Relaxed crystal structures

MoP2O7 (P21), relaxed in r2SCAN:
{"group": "P2_1", "cell": {"a": 4.916, "b": 8.324, "c": 7.019, "beta": 106.24}, "sites": [["Mo", "2a", 0.2192, 0.25, 0.229], ["P", "2a", 0.7599, 0.4874, 0.3871], ["P", "2a", 0.3831, 0.5604, 0.0019], ["O", "2a", 0.5742, 0.6047, 0.2192], ["O", "2a", 0.5694, 0.3466, 0.4102], ["O", "2a", 0.8598, 0.5899, 0.5683], ["O", "2a", 0.0047, 0.4288, 0.3131], ["O", "2a", 0.2876, 0.3885, 0.0054], ["O", "2a", 0.4365, 0.078, 0.1425], ["O", "2a", 0.8576, 0.1814, 0.0383]]}

NbP2O7 (P21), relaxed in r2SCAN:
{"group": "P2_1", "cell": {"a": 5.023, "b": 8.355, "c": 7.018, "beta": 106.59}, "sites": [["Nb", "2a", 0.2068, 0.25, 0.2245], ["P", "2a", 0.7601, 0.4792, 0.3983], ["P", "2a", 0.3946, 0.5667, 0.0138], ["O", "2a", 0.5884, 0.6024, 0.2336], ["O", "2a", 0.5716, 0.3415, 0.4154], ["O", "2a", 0.8634, 0.577, 0.5849], ["O", "2a", 0.0033, 0.4195, 0.3266], ["O", "2a", 0.2849, 0.3977, 0.0109], ["O", "2a", 0.4208, 0.0846, 0.1245], ["O", "2a", 0.8322, 0.1912, 0.0253]]}

RhP2O7 (P21), relaxed in r2SCAN:
{"group": "P2_1", "cell": {"a": 4.765, "b": 7.974, "c": 6.948, "beta": 106.73}, "sites": [["Rh", "2a", 0.2222, 0.25, 0.227], ["P", "2a", 0.7765, 0.4828, 0.395], ["P", "2a", 0.3894, 0.563, 0.0055], ["O", "2a", 0.575, 0.6053, 0.2298], ["O", "2a", 0.5986, 0.3245, 0.4111], ["O", "2a", 0.8779, 0.5837, 0.5844], ["O", "2a", 0.0426, 0.4422, 0.3231], ["O", "2a", 0.2765, 0.3848, 0.0009], ["O", "2a", 0.4127, 0.0642, 0.1337], ["O", "2a", 0.8427, 0.1994, 0.0369]]}

MoP2O7 (P21), relaxed in r2SCAN:
{"group": "P2_1", "cell": {"a": 5.198, "b": 8.245, "c": 6.519, "beta": 93.13}, "sites": [["Mo", "2a", 0.2518, 0, 0.2417], ["P", "2a", 0.7852, 0.1095, 0.5534], ["P", "2a", 0.7196, 0.8896, 0.9369], ["O", "2a", 0.7717, -0.0206, 0.7303], ["O", "2a", 0.5776, 0.0607, 0.3928], ["O", "2a", 0.9179, 0.948, 0.099], ["O", "2a", 0.0535, 0.0967, 0.479], ["O", "2a", 0.4472, 0.9231, 0.9913], ["O", "2a", 0.7314, 0.2756, 0.6409], ["O", "2a", 0.7624, 0.7116, 0.895]]}
